Relaxed structures from a DFT study of an O vacancy in amorphous In-Ga-Zn oxide (In:Ga:Zn = 4:1:1)

They can include metastable forms and reference structures, such as a clean host or a free molecule. Learned potentials proposed many of the starting structures, and made any amorphous part.

A periodic cell (Ga12In48O101Zn12, charge +2), relaxed in HSE06:
173
Lattice="13.2307 0 0 0 13.2307 0 0 0 13.2307" pbc="T T T"
O 5.428 4.124 0.003
Ga 2.604 9.967 0.086
In 7.975 0.249 0.301
O 0.828 9.697 0.336
O 6.14 12.505 0.251
O 10.998 4.615 0.359
In 7.314 8.7 0.36
Ga 10.946 2.831 0.501
In 9.428 5.981 0.629
O 3.671 1.537 0.721
In 4.586 5.891 0.948
Ga 12.774 8.314 0.87
In 12.942 11.345 0.939
O 11.537 9.738 1.097
O 8.727 10.048 1.112
In 7.137 3.7 1.175
O 1.227 12.878 1.232
O 11.185 7.074 1.406
O 11.44 12.778 1.423
Zn 5.176 11.493 1.518
In 1.876 3.461 1.58
O 3.438 10.574 1.612
O 0.383 5.1 1.943
O 8.377 7.447 1.925
O 6.167 9.837 2.037
In 12.78 1.043 2.098
O 3.594 7.402 2.077
Ga 4.746 1.207 2.214
O 8.708 4.568 2.236
O 3.241 4.815 2.202
O 6.446 1.981 2.28
O 11.01 2.351 2.286
In 10.082 8.737 2.271
Zn 1.917 6.441 2.409
O 6.007 5.184 2.529
O 0.431 7.743 2.458
O 8.271 12.938 2.454
Zn 2.201 11.574 2.752
In 4.506 8.972 2.934
In 7.755 10.864 2.869
O 0.908 2.318 2.983
O 4.989 12.789 3.008
O 0.371 10.826 3.115
In 10.324 12.467 3.135
In 12.112 6.255 3.2
O 3.779 2.287 3.344
In 7.548 6.36 3.457
O 9.701 10.488 3.632
In 10.095 3.614 3.669
In 4.783 4.04 3.771
O 11.372 8.222 3.895
O 12.058 0.13 4.002
In 7.413 1.147 3.981
In 0.049 9.043 4.082
O 10.452 5.521 4.255
O 5.859 7.915 4.321
O 3.697 10.268 4.321
O 1.879 12.714 4.252
In 2.374 1.391 4.503
O 8.665 2.59 4.732
Zn 0.109 3.629 4.76
O 0.157 5.575 4.776
O 6.848 10.855 4.822
O 8.587 7.897 4.874
In 4.954 11.941 4.975
In 0.105 11.97 4.98
O 9.446 13.116 4.968
O 6.025 2.796 5.067
O 3.951 5.192 5.21
O 7.526 5.377 5.254
Zn 4.642 6.878 5.266
O 1.473 8.071 5.254
O 11.574 2.941 5.353
In 10.326 9.254 5.425
O 12.233 10.224 5.64
O 6.618 0.14 5.697
O 1.39 2.617 5.719
In 11.11 0.914 5.772
In 7.074 8.968 5.794
O 3.826 0.333 5.89
Ga 7.591 3.646 5.863
In 9.35 6.2 6.072
In 2.867 9.449 6.072
Ga 0.899 6.534 6.158
In 8.216 12.103 6.268
O 1.483 10.942 6.595
In 5.29 1.664 6.696
O 10.618 7.653 6.749
O 8.816 10.134 6.655
O 3.82 7.757 6.771
O 4.397 10.917 6.844
O 12.488 12.851 6.771
O 9.392 4.303 7.01
Zn 3.62 4.793 7.022
O 1.639 5.114 7.206
In 2.768 12.398 7.318
In 11.212 3.42 7.479
Zn 12.835 10.823 7.516
O 10.227 1.535 7.557
O 3.844 2.947 7.583
O 6.967 3.423 7.603
In 1.655 2.829 7.726
O 0.305 7.227 7.804
O 6.387 8.71 7.806
O 8.169 6.31 8.108
O 1.959 0.814 8.323
O 12.863 2.398 8.27
O 8.799 12.306 8.311
In 11.676 7.798 8.431
O 12.091 5.107 8.539
Ga 8.217 4.507 8.606
In 4.704 7.356 8.585
Zn 9.469 10.398 8.553
In 12.972 0.416 8.719
O 5.395 1.005 8.676
O 11.452 9.911 8.665
O 4.359 5.36 8.763
Ga 0.71 5.547 8.802
In 5.08 10.528 8.756
Ga 9.71 0.584 9.026
Zn 5.444 3.459 8.994
Ga 7.58 7.775 8.98
O 0.324 11.754 9.213
O 3.439 11.908 9.268
Zn 6.926 0.105 9.437
O 1.514 3.814 9.636
O 8.844 8.884 9.632
O 4.121 8.964 9.74
In 3.517 0.978 9.782
O 9.663 4.059 9.845
O 11.238 0.287 10.028
O 8.338 1.25 10.041
O 6.31 11.594 9.972
O 1.704 6.342 10.145
O 6.994 4.14 10.153
Ga 11.159 5.083 10.158
O 10.958 6.955 10.231
O 6.305 7.18 10.205
Zn 2.036 11.007 10.2
In 3.156 4.82 10.52
O 0.838 9.548 10.458
O 4.211 2.953 10.577
In 12.314 10.664 10.569
Ga 9.838 8.213 11.072
O 1.68 1.099 11.163
In 0.548 2.801 11.341
In 8.455 2.944 11.32
O 12.385 4.354 11.287
In 1.387 7.883 11.399
O 10.766 9.694 11.532
O 4.386 0.366 11.582
In 4.868 8.129 11.609
In 6.442 5.519 11.667
O 4.268 6.001 11.771
In 5.284 11.672 11.775
O 2.995 11.366 12.129
In 11.128 0.284 12.187
O 12.485 11.951 12.185
In 5.01 2.227 12.392
O 8.859 7.564 12.448
O 5.886 9.756 12.36
O 3.034 8.401 12.517
O 9.401 12.392 12.58
O 9.741 1.911 12.706
O 8.136 4.681 12.687
O 13.216 7.183 12.709
In 2.449 0.112 12.812
O 7.075 1.997 12.768
O 1.496 3.951 12.825
Zn 10.072 10.655 13.042
O 12.469 1.867 13.092
In 12.942 5.215 13.169
O 6.068 7.068 13.206

A periodic cell (Ga12In48O101Zn12, charge +2), relaxed in r2SCAN:
173
Lattice="13.2307 0 0 0 13.2307 0 0 0 13.2307" pbc="T T T"
Ga 2.616 9.99 0.097
O 6.126 12.583 0.243
In 8.007 0.273 0.291
O 11.045 4.624 0.307
O 0.836 9.704 0.301
In 7.338 8.716 0.4
Ga 10.982 2.844 0.513
In 9.49 6.009 0.518
O 3.593 1.649 0.757
Ga 12.802 8.32 0.825
In 4.642 5.932 0.983
In 12.983 11.367 0.957
In 7.166 3.694 1.137
O 11.557 9.759 1.057
O 8.748 10.081 1.116
O 1.223 12.95 1.222
O 11.235 7.087 1.35
O 11.48 12.84 1.393
In 2.058 3.396 1.492
Zn 5.22 11.502 1.493
O 3.471 10.61 1.598
O 0.47 5.079 1.904
O 8.459 7.421 1.893
In 12.882 1.057 2.14
O 3.604 7.427 2.096
O 6.182 9.839 2.074
Ga 4.734 1.24 2.224
O 8.813 4.479 2.166
O 3.312 4.83 2.223
O 6.449 1.992 2.258
O 11.123 2.378 2.296
In 10.116 8.765 2.25
Zn 1.947 6.435 2.386
O 0.448 7.74 2.422
O 8.297 12.976 2.441
O 6.136 5.208 2.521
In 7.777 10.897 2.881
Zn 2.311 11.514 2.893
O 0.972 2.415 2.993
In 4.476 9.015 2.98
O 4.984 12.81 2.99
O 0.413 10.85 3.098
In 10.348 12.514 3.112
In 12.103 6.268 3.17
O 3.824 2.35 3.376
In 7.936 6.128 3.408
O 9.744 10.519 3.622
In 10.186 3.606 3.703
In 4.874 4.112 3.788
O 11.39 8.226 3.874
O 12.076 0.169 4.005
In 7.431 1.183 3.98
In 0.078 9.054 4.053
O 10.281 5.617 4.161
O 1.836 12.817 4.2
O 3.566 10.404 4.273
In 2.427 1.458 4.557
O 5.587 8.198 4.593
O 8.707 2.621 4.744
Zn 0.158 3.624 4.653
O 0.119 5.572 4.752
O 6.879 10.944 4.821
O 8.555 7.928 4.876
In 0.121 11.998 4.987
In 4.97 11.982 4.974
O 9.455 13.164 4.954
O 6.071 2.811 5.064
O 1.538 8.049 5.167
O 4 5.208 5.27
O 7.49 5.396 5.278
O 11.595 3.004 5.361
In 10.336 9.273 5.408
Zn 4.633 6.906 5.467
O 12.256 10.229 5.626
O 6.636 0.19 5.726
In 11.124 0.954 5.781
O 1.271 2.559 5.761
In 7.063 9.046 5.824
O 3.845 0.364 5.898
Ga 7.627 3.66 5.887
Ga 0.952 6.536 6.101
In 2.888 9.452 6.061
In 9.26 6.285 6.18
In 8.239 12.145 6.279
O 8.855 10.173 6.647
O 1.474 10.952 6.56
In 5.343 1.685 6.727
O 10.667 7.661 6.724
O 4.39 10.922 6.809
O 12.484 12.875 6.789
O 9.389 4.345 7.033
O 3.664 7.743 6.954
Zn 3.696 4.762 7.073
O 1.685 5.12 7.157
In 2.768 12.398 7.309
In 11.232 3.468 7.524
Zn 12.834 10.834 7.506
O 10.235 1.576 7.572
O 3.826 2.903 7.582
O 6.962 3.425 7.615
In 1.641 2.862 7.742
O 0.393 7.279 7.757
O 6.382 8.904 7.822
O 8.1 6.356 8.135
O 1.95 0.828 8.299
O 8.795 12.326 8.338
O 12.856 2.446 8.433
In 11.745 7.825 8.406
O 12.142 5.203 8.517
Ga 8.199 4.539 8.624
O 11.44 9.934 8.647
Zn 9.44 10.385 8.559
O 5.444 1.047 8.733
In 5.13 10.471 8.721
In 13.012 0.416 8.751
Ga 0.806 5.615 8.764
O 4.326 5.239 8.871
In 4.045 7.249 8.908
Ga 9.744 0.591 9.038
Zn 5.439 3.448 9.047
Ga 7.392 7.819 8.973
O 0.374 11.734 9.183
O 3.473 11.922 9.255
Zn 6.975 0.086 9.444
O 1.498 3.935 9.635
O 8.743 8.893 9.607
In 3.524 0.958 9.764
O 9.704 4.097 9.828
O 2.02 6.528 9.945
O 4.007 9.078 9.861
O 11.263 0.254 10.044
O 6.309 11.6 9.977
O 8.372 1.262 10.056
Ga 11.183 5.161 10.137
O 7.009 4.146 10.154
O 10.965 7.019 10.207
O 6.163 7.202 10.217
Zn 2.1 10.932 10.163
O 0.835 9.513 10.389
O 4.207 2.918 10.607
In 12.335 10.688 10.553
In 3.097 4.721 10.755
Ga 9.796 8.263 11.003
O 1.635 1.106 11.08
O 12.455 4.476 11.241
In 0.474 2.803 11.261
In 8.494 2.961 11.316
In 1.453 7.902 11.391
O 10.745 9.735 11.483
O 4.314 0.374 11.633
In 6.424 5.542 11.646
In 4.897 8.191 11.681
O 4.232 6.031 11.845
In 5.259 11.699 11.765
O 2.969 11.357 12.097
In 11.17 0.279 12.221
O 12.57 11.972 12.178
In 5.019 2.212 12.418
O 8.861 7.605 12.412
O 5.903 9.82 12.434
O 3.054 8.394 12.591
O 9.424 12.387 12.565
O 7.091 2.019 12.745
O 1.639 3.979 12.682
O 8.158 4.71 12.652
O 0.026 7.182 12.654
In 2.381 0.125 12.763
O 9.744 1.907 12.761
O 12.503 1.935 13.012
Zn 10.085 10.653 13.023
O 5.438 4.139 13.218
In 13.016 5.209 13.162
O 6.108 7.09 13.21

A periodic cell (Ga12In48O101Zn12, charge +2), relaxed in HSE06:
173
Lattice="13.2307 0 0 0 13.2307 0 0 0 13.2307" pbc="T T T"
O 5.44 4.136 -0.001
Ga 2.626 9.999 0.094
O 6.151 12.537 0.241
In 7.995 0.266 0.301
O 11.035 4.625 0.279
O 0.85 9.727 0.327
In 7.338 8.701 0.388
Ga 10.978 2.844 0.491
In 9.486 6 0.517
O 3.644 1.611 0.758
Ga 12.819 8.335 0.837
In 12.977 11.381 0.942
In 4.663 5.916 1.006
In 7.163 3.683 1.137
O 11.568 9.757 1.058
O 8.752 10.051 1.106
O 1.19 12.968 1.187
O 11.247 7.08 1.347
O 11.48 12.828 1.427
In 1.993 3.461 1.541
Zn 5.214 11.509 1.513
O 3.474 10.601 1.604
O 0.448 5.115 1.923
O 8.47 7.402 1.897
In 12.867 1.046 2.145
O 3.634 7.431 2.092
O 6.192 9.843 2.072
Ga 4.751 1.245 2.24
O 8.809 4.462 2.155
O 3.307 4.84 2.23
In 10.123 8.755 2.225
O 6.469 1.981 2.275
O 11.142 2.402 2.275
Zn 1.956 6.473 2.385
O 0.448 7.759 2.439
O 8.299 12.961 2.448
O 6.139 5.184 2.536
In 7.787 10.884 2.869
Zn 2.308 11.478 2.919
O 0.963 2.398 2.985
In 4.5 9.015 2.977
O 4.983 12.813 3.005
O 0.409 10.847 3.113
In 10.347 12.497 3.125
In 12.103 6.278 3.175
O 3.839 2.349 3.389
In 7.963 6.095 3.397
O 9.74 10.51 3.607
In 10.188 3.593 3.691
In 4.877 4.107 3.803
O 11.379 8.232 3.862
O 12.065 0.165 4.016
In 7.441 1.177 3.986
O 10.293 5.596 4.136
In 0.054 9.063 4.061
O 1.819 12.82 4.195
O 3.58 10.393 4.274
In 2.424 1.448 4.53
O 5.593 8.216 4.595
O 8.706 2.622 4.73
Zn 0.159 3.638 4.702
O 0.093 5.59 4.779
O 6.887 10.943 4.813
O 8.555 7.924 4.896
In 0.113 11.999 4.985
In 4.98 11.975 4.976
O 9.46 13.161 4.957
O 6.073 2.809 5.082
O 1.492 8.078 5.206
O 4.045 5.226 5.271
O 7.522 5.38 5.26
O 11.597 2.986 5.351
In 10.327 9.261 5.397
Zn 4.636 6.935 5.485
O 12.238 10.237 5.618
O 6.64 0.185 5.714
O 1.368 2.621 5.743
In 11.121 0.945 5.783
In 7.071 9.053 5.816
O 3.84 0.35 5.89
Ga 7.633 3.654 5.889
Ga 0.919 6.552 6.125
In 2.867 9.479 6.051
In 9.25 6.285 6.186
In 8.243 12.145 6.267
O 8.866 10.186 6.629
O 1.473 10.978 6.565
In 5.323 1.671 6.708
O 10.66 7.656 6.716
O 4.383 10.93 6.811
O 12.48 12.874 6.783
O 3.648 7.786 6.944
O 9.411 4.36 7.04
Zn 3.68 4.751 7.051
O 1.682 5.139 7.168
In 2.776 12.406 7.315
In 11.238 3.465 7.495
Zn 12.818 10.847 7.505
O 10.237 1.582 7.559
O 3.838 2.908 7.584
O 6.992 3.432 7.619
In 1.659 2.848 7.745
O 0.347 7.257 7.785
O 6.399 8.915 7.81
O 8.092 6.352 8.127
O 1.962 0.826 8.321
O 12.876 2.428 8.325
O 8.789 12.339 8.32
In 11.707 7.82 8.405
O 12.139 5.159 8.529
Zn 9.43 10.377 8.548
Ga 8.208 4.544 8.631
O 11.441 9.921 8.648
In 12.996 0.424 8.734
O 5.436 1.053 8.71
In 5.12 10.458 8.711
O 4.327 5.269 8.843
Ga 0.786 5.591 8.772
In 3.976 7.258 8.883
Ga 9.726 0.612 9.023
Zn 5.463 3.417 9.031
Ga 7.379 7.811 8.969
O 0.336 11.75 9.205
O 3.463 11.917 9.249
Zn 6.963 0.084 9.43
O 1.504 3.921 9.648
O 8.746 8.871 9.593
In 3.535 0.947 9.782
O 4.035 9.054 9.845
O 9.689 4.106 9.855
O 2.008 6.533 9.934
O 11.253 0.316 10.024
O 6.281 11.598 9.96
O 8.358 1.266 10.05
Ga 11.188 5.139 10.146
O 7.005 4.144 10.161
O 10.958 7.001 10.197
O 6.194 7.194 10.242
Zn 2.077 10.981 10.186
O 0.846 9.534 10.432
O 4.22 2.915 10.605
In 12.324 10.658 10.557
In 3.149 4.732 10.668
Ga 9.785 8.244 10.998
O 1.68 1.134 11.131
O 12.479 4.483 11.246
In 0.508 2.814 11.331
In 8.477 2.959 11.32
In 1.462 7.901 11.386
O 10.725 9.719 11.469
O 4.359 0.37 11.622
In 6.424 5.538 11.651
In 4.905 8.169 11.669
O 4.235 6.014 11.823
In 5.284 11.683 11.767
O 2.987 11.383 12.118
In 11.143 0.295 12.183
O 12.472 11.939 12.179
In 5.021 2.218 12.42
O 8.866 7.59 12.416
O 5.915 9.794 12.409
O 3.061 8.418 12.558
O 9.419 12.405 12.584
O 9.732 1.92 12.748
O 8.143 4.705 12.659
O 0.063 7.194 12.675
In 2.432 0.144 12.796
O 7.085 2.01 12.762
O 1.58 3.976 12.766
O 12.47 1.918 12.975
Zn 10.093 10.662 13.011
In 12.992 5.236 13.176
O 6.097 7.081 13.217

A periodic cell (Ga12In48O101Zn12, charge +2), relaxed in r2SCAN:
173
Lattice="13.2307 0 0 0 13.2307 0 0 0 13.2307" pbc="T T T"
In 13.009 5.047 0.022
Ga 2.543 10.028 0.026
In 7.981 0.244 0.301
O 10.965 4.66 0.278
O 0.775 9.661 0.313
O 6.093 12.569 0.293
In 7.271 8.73 0.386
In 9.486 6.12 0.457
O 3.721 1.588 0.629
Ga 10.343 3.079 0.912
In 4.567 5.879 0.894
Ga 12.755 8.249 0.875
In 7.117 3.653 1.142
O 11.488 9.706 1.113
O 8.702 10.048 1.149
In 12.903 11.245 1.145
In 2.279 3.087 1.41
O 11.155 7.108 1.402
Zn 5.166 11.4 1.448
O 1.195 12.78 1.375
O 11.442 12.794 1.401
O 3.418 10.511 1.576
O 8.376 7.335 1.902
O 8.97 3.705 2.033
O 0.325 5.046 2.033
Ga 4.777 1.096 2.098
In 12.86 1.059 2.064
O 3.29 4.719 2.14
O 3.553 7.288 2.135
O 6.162 9.775 2.081
O 6.441 1.915 2.244
In 10.043 8.714 2.334
O 11.264 2.412 2.358
Zn 1.868 6.282 2.388
O 6.13 5.151 2.495
O 0.42 7.702 2.46
O 8.305 12.949 2.459
Zn 2.27 11.518 2.812
O 1.042 2.31 2.926
In 4.407 8.947 2.889
In 7.736 10.893 2.897
O 4.934 12.696 2.946
O 3.817 2.217 3.241
In 12.072 6.201 3.182
O 0.398 10.754 3.17
In 10.35 12.488 3.16
In 7.371 6.569 3.545
O 9.713 10.493 3.647
In 4.793 4.007 3.699
In 10.205 3.487 3.871
O 11.343 8.173 3.94
O 12.102 0.124 4.019
In 7.439 1.187 3.955
O 10.314 5.505 4.142
In 0.049 8.96 4.118
O 5.796 7.924 4.34
O 3.641 10.264 4.29
O 1.913 12.652 4.306
In 2.41 1.356 4.461
Zn 0.204 3.602 4.605
O 0.072 5.539 4.811
O 8.543 7.948 4.846
O 6.836 10.86 4.827
O 8.691 2.539 4.882
In 4.959 11.939 4.938
O 6.041 2.827 5.024
In 0.12 11.938 5.011
O 9.496 13.104 5.003
O 3.915 5.15 5.151
O 7.52 5.397 5.243
Zn 4.545 6.856 5.229
O 1.536 8 5.219
O 11.662 2.916 5.41
In 10.326 9.292 5.452
O 6.645 0.15 5.643
O 1.435 2.624 5.664
O 12.259 10.184 5.678
O 3.859 0.344 5.828
In 7.043 9.011 5.84
In 11.149 0.878 5.853
Ga 7.575 3.672 5.872
In 9.352 6.211 6.033
Ga 0.913 6.492 6.135
In 2.872 9.428 6.08
In 8.225 12.149 6.328
O 1.495 10.906 6.635
In 5.324 1.669 6.651
O 8.789 10.133 6.668
O 3.825 7.731 6.772
O 10.599 7.661 6.756
O 4.435 10.89 6.808
O 12.523 12.812 6.824
O 9.434 4.33 7.019
Zn 3.662 4.81 6.998
O 1.678 5.102 7.184
In 2.823 12.391 7.276
In 11.247 3.431 7.55
O 10.277 1.539 7.649
O 3.899 2.968 7.568
O 6.978 3.454 7.618
Zn 12.88 10.791 7.56
In 1.693 2.833 7.677
O 0.36 7.239 7.772
O 6.38 8.734 7.84
O 8.17 6.332 8.107
O 1.987 0.806 8.226
O 12.911 2.416 8.331
O 9.007 12.261 8.287
In 11.714 7.749 8.425
O 5.37 0.791 8.493
Zn 9.554 10.404 8.543
Ga 8.262 4.532 8.614
O 12.123 5.168 8.573
In 4.683 7.394 8.612
O 11.51 9.873 8.691
In 5.174 10.584 8.741
In 13.035 0.416 8.758
O 4.383 5.38 8.757
Ga 0.769 5.563 8.792
Zn 5.456 3.586 8.96
Ga 7.596 7.798 8.993
Ga 9.737 0.54 9.103
O 0.392 11.744 9.249
O 3.477 11.891 9.254
O 1.557 3.84 9.593
O 8.883 8.911 9.605
In 3.593 0.952 9.709
O 4.113 9.037 9.745
Zn 6.719 0.237 9.753
O 9.731 4.071 9.854
O 6.422 11.532 10.024
O 11.292 0.242 10.114
O 8.343 1.224 10.095
O 1.782 6.383 10.106
Zn 2.131 10.866 10.119
O 7.051 4.163 10.157
Ga 11.224 5.106 10.224
O 6.312 7.227 10.228
O 10.997 6.983 10.287
O 0.858 9.489 10.441
O 4.256 2.979 10.508
In 3.168 4.816 10.558
In 12.382 10.685 10.595
O 1.808 1.081 10.947
Ga 9.887 8.302 11.043
O 5.047 0.463 11.173
In 0.628 2.788 11.266
In 8.536 2.951 11.328
O 12.476 4.351 11.299
In 1.353 7.831 11.454
In 4.846 8.177 11.612
O 10.802 9.785 11.561
In 6.459 5.547 11.657
O 4.262 6.041 11.789
In 5.225 11.713 11.772
O 2.877 11.472 12.084
O 12.782 11.993 12.242
In 11.239 0.337 12.301
In 5.055 2.203 12.318
O 8.846 7.695 12.402
O 3.014 8.432 12.531
O 5.78 9.82 12.47
O 9.477 12.418 12.606
In 1.408 13.117 12.554
O 8.165 4.749 12.713
O 7.159 2.033 12.769
O 9.874 1.96 12.772
O 1.629 3.911 12.791
O 13.215 7.064 12.758
O 12.995 1.508 12.909
Zn 10.046 10.66 13.096
O 5.445 4.13 13.167
O 6.063 7.096 13.206

A periodic cell (Ga12In48O101Zn12, charge +2), relaxed in HSE06:
173
Lattice="13.2307 0 0 0 13.2307 0 0 0 13.2307" pbc="T T T"
In 13.01 5.065 0.027
Ga 2.535 10.032 0.012
In 7.973 0.231 0.331
O 10.973 4.686 0.271
O 0.774 9.666 0.321
O 6.145 12.488 0.268
In 7.266 8.725 0.371
In 9.486 6.125 0.457
O 3.808 1.634 0.682
Ga 10.36 3.098 0.892
In 4.606 5.864 0.911
Ga 12.766 8.249 0.873
In 7.137 3.647 1.148
O 11.481 9.694 1.086
O 8.695 10.027 1.141
In 12.875 11.232 1.135
O 1.174 12.725 1.321
In 2.322 3.092 1.363
O 11.162 7.112 1.397
O 11.44 12.782 1.432
Zn 5.143 11.432 1.465
O 3.409 10.514 1.567
O 8.386 7.328 1.909
In 12.845 1.053 2.024
O 8.989 3.708 2.016
O 0.328 5.088 2.032
O 3.319 4.705 2.126
O 3.583 7.284 2.13
O 6.156 9.789 2.06
Ga 4.805 1.143 2.173
O 6.488 1.912 2.275
O 11.283 2.432 2.337
In 10.049 8.714 2.311
Zn 1.885 6.291 2.363
O 6.147 5.142 2.507
O 0.427 7.724 2.466
O 8.305 12.931 2.476
O 1.156 2.154 2.757
Zn 2.221 11.549 2.762
In 4.417 8.956 2.868
In 7.736 10.881 2.886
O 4.949 12.714 2.957
In 12.089 6.216 3.17
O 0.368 10.765 3.169
In 10.348 12.478 3.177
O 3.877 2.222 3.356
In 7.378 6.574 3.548
O 9.704 10.489 3.632
In 4.816 4.026 3.727
In 10.213 3.481 3.848
O 11.34 8.187 3.919
O 12.082 0.135 4.034
In 7.459 1.18 3.988
O 10.375 5.479 4.146
In 0.036 8.976 4.11
O 5.817 7.927 4.328
O 3.679 10.246 4.292
O 1.904 12.651 4.3
In 2.347 1.37 4.402
O 6.839 10.858 4.819
O 8.708 2.546 4.868
O 0.042 5.643 4.872
O 8.551 7.938 4.856
In 4.955 11.932 4.935
O 6.069 2.831 5.048
Zn 0.108 3.755 4.982
In 0.108 11.948 5
O 9.488 13.108 5.01
O 3.954 5.181 5.153
O 7.579 5.382 5.212
Zn 4.548 6.899 5.242
O 1.502 8.065 5.262
In 10.327 9.28 5.436
O 11.604 2.927 5.47
O 6.637 0.142 5.66
O 1.369 2.571 5.671
O 12.243 10.199 5.66
O 3.839 0.32 5.834
In 7.062 9.012 5.825
In 11.143 0.879 5.86
Ga 7.601 3.672 5.883
In 9.387 6.193 6.015
In 2.878 9.46 6.07
Ga 0.906 6.571 6.195
In 8.227 12.138 6.316
In 5.268 1.667 6.606
O 8.801 10.134 6.644
O 1.492 10.918 6.632
O 10.616 7.651 6.737
O 3.811 7.761 6.778
O 4.425 10.904 6.81
O 12.517 12.813 6.818
O 9.438 4.339 7.031
Zn 3.643 4.813 6.99
O 1.645 5.109 7.174
In 2.795 12.397 7.272
O 3.84 2.967 7.492
Zn 12.869 10.79 7.547
In 11.193 3.404 7.626
O 6.994 3.499 7.618
O 10.264 1.514 7.653
In 1.694 2.799 7.687
O 0.337 7.24 7.839
O 6.382 8.718 7.813
O 8.192 6.34 8.114
O 1.987 0.793 8.265
O 12.902 2.394 8.31
O 8.987 12.252 8.274
In 11.683 7.746 8.427
Zn 9.544 10.394 8.534
O 5.405 1.104 8.582
Ga 8.247 4.55 8.621
O 12.12 5.138 8.591
In 4.694 7.369 8.593
In 13.006 0.404 8.748
O 4.393 5.367 8.734
O 11.507 9.861 8.684
In 5.147 10.546 8.727
Ga 0.756 5.532 8.807
Zn 5.484 3.396 8.966
Ga 7.587 7.792 8.986
Ga 9.713 0.521 9.102
O 3.487 11.905 9.23
O 0.372 11.746 9.259
O 1.564 3.822 9.589
O 8.866 8.906 9.602
Zn 6.7 0.264 9.75
O 4.131 9.002 9.726
In 3.577 0.934 9.755
O 9.735 4.07 9.849
O 6.381 11.564 9.954
O 11.274 0.246 10.097
O 8.344 1.218 10.107
O 1.772 6.348 10.121
Zn 2.123 10.896 10.129
O 7.057 4.134 10.176
Ga 11.224 5.104 10.239
O 6.312 7.204 10.215
O 10.981 6.981 10.279
O 4.238 2.969 10.547
In 3.208 4.819 10.496
O 0.865 9.49 10.454
In 12.381 10.652 10.59
O 1.818 1.092 10.989
Ga 9.871 8.301 11.037
O 5.037 0.443 11.199
In 0.64 2.797 11.283
In 8.541 2.948 11.33
O 12.48 4.351 11.307
In 1.365 7.821 11.435
O 10.771 9.798 11.529
In 4.844 8.144 11.601
In 6.458 5.526 11.653
O 4.276 6.019 11.775
In 5.275 11.689 11.755
O 2.858 11.467 12.063
O 12.732 11.973 12.224
In 11.218 0.346 12.264
In 5.08 2.196 12.33
O 8.854 7.697 12.409
O 5.815 9.786 12.396
O 3.015 8.446 12.5
In 1.345 13.077 12.518
O 9.478 12.444 12.635
O 9.903 1.996 12.74
O 8.171 4.753 12.714
O 7.176 2.015 12.791
O 1.593 3.906 12.811
O 0.011 7.072 12.757
O 12.968 1.474 12.871
Zn 10.028 10.663 13.079
O 5.479 4.127 13.172
O 6.065 7.089 13.202
